Relaxed structures: Cm ScAl3N4(010) [wurtzite (11-20)] on Pnna SnWO4(010)

1 cell of ScAl3N4(010) on 2 of SnWO4(010), with [001] along [100]; the film is strained by −0.5% and −1.5% in the plane and +0.9% along its normal. The learned potential PET-MAD placed the film on the substrate, for up to three pairs of terminations. DFT then relaxed up to 6 Å on each side of the interface, with the rest of the substrate held and the rest of the film rigid, and the same atoms of each slab alone.

The interface (36 Al, 48 N, 64 O, 12 Sc, 16 Sn and 16 W atoms), relaxed in r2SCAN+rVV10:
192
Lattice="0 5.5638 0 -9.9595 0 0 0 0 56" pbc="T T F"
Sn -6.196 3.904 7.186
Sn -1.216 3.904 7.186
O -5.584 2.086 8.035
O -0.604 2.086 8.035
O -9.495 4.723 8.083
O -4.515 4.723 8.083
O -7.212 3.66 9.124
O -2.232 3.66 9.124
O -7.641 0.748 9.168
O -2.661 0.748 9.168
W -6.26 1.724 9.7
W -1.28 1.724 9.7
W -8.725 4.558 9.743
W -3.746 4.558 9.743
O -5.145 0.427 10.278
O -0.165 0.427 10.278
O -9.7 3.183 10.309
O -4.72 3.183 10.309
O -6.981 2.248 11.37
O -2.001 2.248 11.37
O -7.972 5.019 11.433
O -2.992 5.019 11.433
Sn -8.573 1.391 12.601
Sn -3.593 1.391 12.601
Sn -6.366 4.173 12.601
Sn -1.387 4.173 12.601
O -6.977 0.553 13.818
O -1.998 0.553 13.818
O -7.962 3.335 13.818
O -2.982 3.335 13.818
O -9.958 2.081 14.961
O -4.978 2.081 14.961
O -4.981 4.863 14.961
O -0.001 4.863 14.961
W -6.225 0.894 15.518
W -1.245 0.894 15.518
W -8.714 3.675 15.518
W -3.735 3.675 15.518
O -7.471 2.081 16.076
O -2.491 2.081 16.076
O -7.468 4.863 16.076
O -2.489 4.863 16.076
O -5.472 0.553 17.218
O -0.492 0.553 17.218
O -9.467 3.335 17.218
O -4.487 3.335 17.218
Sn -8.856 1.391 18.435
Sn -3.877 1.391 18.435
Sn -6.083 4.173 18.435
Sn -1.103 4.173 18.435
O -5.472 2.229 19.651
O -0.492 2.229 19.651
O -9.467 5.011 19.651
O -4.487 5.011 19.651
O -7.471 0.701 20.794
O -2.491 0.701 20.794
O -7.468 3.483 20.794
O -2.489 3.483 20.794
W -6.225 1.888 21.352
W -1.245 1.888 21.352
W -8.714 4.67 21.352
W -3.735 4.67 21.352
O -9.958 0.701 21.909
O -4.978 0.701 21.909
O -4.981 3.483 21.909
O -0.001 3.483 21.909
O -6.977 2.229 23.052
O -1.998 2.229 23.052
O -7.962 5.011 23.052
O -2.982 5.011 23.052
Sn -8.573 1.391 24.268
Sn -3.593 1.391 24.268
Sn -6.366 4.173 24.268
Sn -1.387 4.173 24.268
O -6.891 0.573 25.383
O -1.888 0.598 25.472
O -8.034 3.381 25.489
O -2.979 3.393 25.482
O -4.667 1.804 26.673
O -5.185 4.567 26.658
O -0.22 4.558 26.837
O -9.657 1.745 26.892
W -6.144 0.832 27.092
W -1.222 0.791 27.191
W -3.757 3.593 27.232
W -8.697 3.582 27.272
O -7.156 2.209 27.564
O -2.231 2.192 27.618
O -7.66 5.025 27.654
O -2.754 5.057 27.706
O -5.574 0.452 28.834
O -4.231 3.291 28.986
O -0.808 0.423 29.11
O -9.04 3.256 29.08
Sn -8.726 0.803 29.481
Sn -3.584 0.787 29.562
N -1.851 3.478 30.662
Sc -6.228 5.199 30.692
Al -3.653 3.451 30.868
Al -1.068 5.07 30.874
N -6.694 3.309 30.967
Al -8.499 3.402 30.976
N -9.186 5.118 31.133
N -4.253 5.156 31.149
Sc -1.262 2.432 32.283
N -1.702 0.414 32.425
N -6.77 0.662 32.384
N -9.137 2.394 32.447
Al -6.101 2.389 32.439
N -4.136 2.368 32.431
Al -3.581 0.516 32.603
Al -8.61 0.581 32.592
N -1.766 3.413 33.995
Sc -6.178 5.165 34.011
N -6.66 3.164 34.09
Al -8.557 3.274 34.085
Al -3.629 3.337 34.069
N -9.119 5.141 34.126
Al -1.106 5.142 34.053
N -4.108 5.174 34.147
Sc -1.195 2.393 35.644
N -1.66 0.388 35.677
Al -8.611 0.533 35.715
Al -3.555 0.488 35.714
N -6.745 0.614 35.663
Al -6.079 2.341 35.679
N -9.083 2.384 35.687
N -4.123 2.352 35.671
N -6.628 3.167 37.294
Al -8.53 3.26 37.293
Al -3.637 3.307 37.294
N -1.782 3.398 37.294
N -9.117 5.122 37.293
Al -1.108 5.116 37.294
Sc -6.149 5.162 37.294
N -4.076 5.167 37.293
N -1.648 0.385 38.909
Al -8.617 0.525 38.909
Al -3.55 0.478 38.908
N -6.762 0.616 38.909
Al -6.088 2.334 38.909
N -4.138 2.34 38.909
N -9.056 2.385 38.908
Sc -1.169 2.38 38.909
N -6.628 3.167 40.525
Al -8.53 3.26 40.524
Al -3.637 3.307 40.525
N -1.782 3.398 40.525
N -9.117 5.122 40.524
Al -1.108 5.116 40.524
Sc -6.149 5.162 40.524
N -4.076 5.167 40.524
N -1.648 0.385 42.14
Al -8.617 0.525 42.14
Al -3.55 0.478 42.139
N -6.762 0.616 42.14
Al -6.088 2.334 42.14
N -4.138 2.34 42.14
N -9.056 2.385 42.139
Sc -1.169 2.38 42.14
N -6.628 3.167 43.755
Al -8.53 3.26 43.755
Al -3.637 3.307 43.755
N -1.782 3.398 43.755
N -9.117 5.122 43.755
Al -1.108 5.116 43.755
Sc -6.149 5.162 43.755
N -4.076 5.167 43.755
Al -8.61 0.544 45.329
Al -3.562 0.491 45.315
N -9.078 2.394 45.334
N -1.662 0.392 45.359
N -6.741 0.598 45.421
Al -6.094 2.334 45.356
N -4.135 2.355 45.354
Sc -1.187 2.4 45.416
N -4.131 5.157 46.911
N -6.705 3.151 46.972
Al -8.61 3.293 46.971
Al -3.626 3.338 46.966
N -9.113 5.162 46.956
Al -1.102 5.173 47.01
N -1.768 3.432 47.088
Sc -6.207 5.138 47.11
Al -3.46 0.686 48.22
Al -8.561 0.773 48.327
Al -6.002 2.165 48.361
N -4.198 2.327 48.447
N -1.7 0.522 48.52
N -9.257 2.415 48.454
N -6.817 0.62 48.737
Sc -1.238 2.468 48.803

The strained slab of Cm ScAl3N4(010) [wurtzite (11-20)] alone (36 Al, 48 N and 12 Sc atoms), relaxed in r2SCAN+rVV10:
96
Lattice="0 5.5638 0 -9.9595 0 0 0 0 32" pbc="T T F"
Sc -6.202 5.299 6.904
N -1.837 3.441 6.961
N -6.669 3.358 7.222
Al -1.019 4.987 7.344
N -9.178 5.14 7.278
N -4.277 5.225 7.286
Al -3.579 3.586 7.394
Al -8.43 3.507 7.513
N -6.746 0.692 8.616
Sc -1.223 2.383 8.593
N -1.715 0.404 8.75
Al -6.068 2.42 8.711
Al -3.618 0.544 8.759
Al -8.6 0.589 8.754
N -9.113 2.406 8.817
N -4.125 2.411 8.77
N -1.747 3.416 10.28
Sc -6.164 5.197 10.26
N -6.64 3.19 10.368
Al -8.536 3.289 10.421
Al -3.616 3.364 10.385
Al -1.091 5.148 10.36
N -9.093 5.162 10.375
N -4.096 5.207 10.388
N -6.72 0.632 11.933
Sc -1.18 2.403 11.935
N -1.649 0.401 11.965
Al -8.587 0.549 11.978
Al -3.548 0.506 11.973
N -9.068 2.397 11.995
Al -6.059 2.363 11.96
N -4.106 2.375 11.967
N -6.61 3.19 13.576
Al -8.512 3.283 13.575
Al -3.62 3.33 13.576
N -1.764 3.421 13.576
N -9.1 5.145 13.575
Al -1.091 5.139 13.576
Sc -6.131 5.185 13.576
N -4.059 5.19 13.575
N -1.63 0.408 15.191
Al -8.6 0.548 15.191
Al -3.533 0.501 15.191
N -6.744 0.639 15.191
N -9.038 2.408 15.19
Al -6.07 2.357 15.191
N -4.12 2.363 15.191
Sc -1.152 2.403 15.191
N -6.61 3.19 16.807
Al -8.512 3.283 16.806
Al -3.62 3.33 16.806
N -1.764 3.421 16.807
N -9.1 5.145 16.806
Al -1.091 5.139 16.806
Sc -6.131 5.185 16.806
N -4.059 5.19 16.806
N -1.63 0.408 18.422
Al -8.6 0.548 18.422
Al -3.533 0.501 18.421
N -6.744 0.639 18.422
N -9.038 2.408 18.421
Al -6.07 2.357 18.422
N -4.12 2.363 18.422
Sc -1.152 2.403 18.422
N -6.61 3.19 20.038
Al -8.512 3.283 20.037
Al -3.62 3.33 20.037
N -1.764 3.421 20.037
N -9.1 5.145 20.037
Al -1.091 5.139 20.037
Sc -6.131 5.185 20.037
N -4.059 5.19 20.037
N -1.644 0.415 21.641
Al -3.545 0.514 21.597
Al -8.592 0.567 21.611
N -9.06 2.417 21.616
Al -6.076 2.357 21.638
N -4.117 2.378 21.636
N -6.723 0.621 21.703
Sc -1.169 2.423 21.698
Al -3.609 3.36 23.247
N -9.096 5.185 23.238
N -4.114 5.18 23.193
N -6.687 3.174 23.254
Al -8.593 3.316 23.253
Al -1.085 5.196 23.291
N -1.75 3.454 23.37
Sc -6.189 5.161 23.392
Al -3.442 0.709 24.502
Al -8.543 0.796 24.609
Al -5.984 2.188 24.642
N -4.18 2.35 24.729
N -9.239 2.437 24.736
N -1.682 0.545 24.802
N -6.799 0.642 25.019
Sc -1.22 2.491 25.085
